Relaxed structures: NaLi3Sr2Se4

In NaLi3Sr2Se4, every Se atom was replaced by S or Te. Each began in the structure of NaLi3Sr2Se4, and the atoms and the lattice relaxed within its symmetry.

NaLi3Sr2Se4 (Cm), relaxed in LDA (SIESTA):
{"group": "Cm", "cell": {"a": 16.122, "b": 4.329, "c": 7.509, "beta": 117.74}, "sites": [["Li", "2a", 0.1874, 0, 0.8487], ["Li", "2a", 0.1884, 0.5, 0.3609], ["Li", "2a", 0.3125, 0, 0.6473], ["Na", "2a", 0.3107, 0.5, 0.1445], ["Se", "2a", 0.1215, 0.5, 0.9521], ["Se", "2a", 0.1279, 0, 0.4624], ["Se", "2a", 0.3732, 0.5, 0.5516], ["Se", "2a", 0.3772, 0, 0.0316], ["Sr", "2a", 0.002, 0, 0.0014], ["Sr", "2a", 0.4992, 0, 0.4994]]}

NaLi3Sr2S4 (Cm), relaxed in PBEsol (our DFT code):
{"group": "Cm", "cell": {"a": 15.591, "b": 4.19, "c": 7.28, "beta": 117.73}, "sites": [["Li", "2a", 0.1875, 0.5, 0.3513], ["Li", "2a", 0.31, 0, 0.6325], ["Li", "2a", 0.3125, 0.5, 0.1544], ["Na", "2a", 0.1901, 0, 0.8563], ["S", "2a", 0.1236, 0.5, 0.9708], ["S", "2a", 0.1282, 0, 0.4485], ["S", "2a", 0.3706, 0.5, 0.5359], ["S", "2a", 0.3787, 0, 0.0505], ["Sr", "2a", 0.001, 0.5, 0.5004], ["Sr", "2a", 0.4978, 0.5, 0.9994]]}

NaLi3Sr2S4 (Cm), relaxed in LDA (SIESTA):
{"group": "Cm", "cell": {"a": 15.491, "b": 4.156, "c": 7.213, "beta": 117.71}, "sites": [["Li", "2a", 0.1877, 0.5, 0.3521], ["Li", "2a", 0.3107, 0, 0.6359], ["Li", "2a", 0.3123, 0.5, 0.1528], ["Na", "2a", 0.1898, 0, 0.8561], ["S", "2a", 0.1236, 0.5, 0.9704], ["S", "2a", 0.1279, 0, 0.4485], ["S", "2a", 0.371, 0.5, 0.5362], ["S", "2a", 0.3782, 0, 0.0487], ["Sr", "2a", 0.001, 0.5, 0.5006], ["Sr", "2a", 0.4978, 0.5, 0.9988]]}

NaLi3Sr2Te4 (Cm), relaxed in PBEsol (our DFT code):
{"group": "Cm", "cell": {"a": 17.392, "b": 4.687, "c": 8.132, "beta": 117.84}, "sites": [["Li", "2a", 0.1874, 0.5, 0.3536], ["Li", "2a", 0.3129, 0, 0.6421], ["Li", "2a", 0.3132, 0.5, 0.1507], ["Na", "2a", 0.1879, 0, 0.8532], ["Sr", "2a", 0.0013, 0.5, 0.5015], ["Sr", "2a", 0.4977, 0.5, 0.9977], ["Te", "2a", 0.122, 0.5, 0.9682], ["Te", "2a", 0.1261, 0, 0.4466], ["Te", "2a", 0.3726, 0.5, 0.538], ["Te", "2a", 0.3789, 0, 0.0485]]}

NaLi3Sr2Te4 (Cm), relaxed in LDA (SIESTA):
{"group": "Cm", "cell": {"a": 17.203, "b": 4.635, "c": 8.037, "beta": 117.83}, "sites": [["Li", "2a", 0.1875, 0.5, 0.354], ["Li", "2a", 0.3128, 0, 0.6431], ["Li", "2a", 0.3128, 0.5, 0.1495], ["Na", "2a", 0.1883, 0, 0.8537], ["Sr", "2a", 0.0012, 0.5, 0.5017], ["Sr", "2a", 0.4978, 0.5, 0.9973], ["Te", "2a", 0.122, 0.5, 0.9674], ["Te", "2a", 0.1256, 0, 0.447], ["Te", "2a", 0.373, 0.5, 0.5383], ["Te", "2a", 0.379, 0, 0.0481]]}

NaLi3Sr2S4 (Cm), held on the lattice of NaLi3Sr2Se4, relaxed in r2SCAN (our DFT code):
{"group": "Cm", "cell": {"a": 16.408, "b": 4.409, "c": 7.651, "beta": 117.75}, "sites": [["Li", "2a", 0.1845, 0.5, 0.3447], ["Li", "2a", 0.3065, 0, 0.6141], ["Li", "2a", 0.3165, 0.5, 0.163], ["Na", "2a", 0.1923, 0, 0.8618], ["S", "2a", 0.1214, 0.5, 0.9671], ["S", "2a", 0.1275, 0, 0.4504], ["S", "2a", 0.3711, 0.5, 0.5358], ["S", "2a", 0.3808, 0, 0.0595], ["Sr", "2a", 0.0017, 0.5, 0.5018], ["Sr", "2a", 0.4978, 0.5, 0.0019]]}

NaLi3Sr2S4 (Cm), held on the lattice of NaLi3Sr2Se4, relaxed in PBEsol (our DFT code):
{"group": "Cm", "cell": {"a": 16.25, "b": 4.368, "c": 7.582, "beta": 117.76}, "sites": [["Li", "2a", 0.1839, 0.5, 0.3444], ["Li", "2a", 0.3076, 0, 0.6167], ["Li", "2a", 0.3173, 0.5, 0.1634], ["Na", "2a", 0.1919, 0, 0.8612], ["S", "2a", 0.1202, 0.5, 0.9667], ["S", "2a", 0.1268, 0, 0.4487], ["S", "2a", 0.3717, 0.5, 0.5363], ["S", "2a", 0.3814, 0, 0.0594], ["Sr", "2a", 0.0015, 0.5, 0.5015], ["Sr", "2a", 0.4978, 0.5, 0.0017]]}

NaLi3Sr2S4 (Cm), held on the lattice of NaLi3Sr2Se4, relaxed in LDA (SIESTA):
{"group": "Cm", "cell": {"a": 16.123, "b": 4.329, "c": 7.509, "beta": 117.74}, "sites": [["Li", "2a", 0.1854, 0.5, 0.3478], ["Li", "2a", 0.3102, 0, 0.6302], ["Li", "2a", 0.3151, 0.5, 0.1577], ["Na", "2a", 0.1904, 0, 0.859], ["S", "2a", 0.121, 0.5, 0.9664], ["S", "2a", 0.1258, 0, 0.4485], ["S", "2a", 0.373, 0.5, 0.5376], ["S", "2a", 0.3801, 0, 0.0524], ["Sr", "2a", 0.0007, 0.5, 0.4998], ["Sr", "2a", 0.4984, 0.5, 0.0007]]}
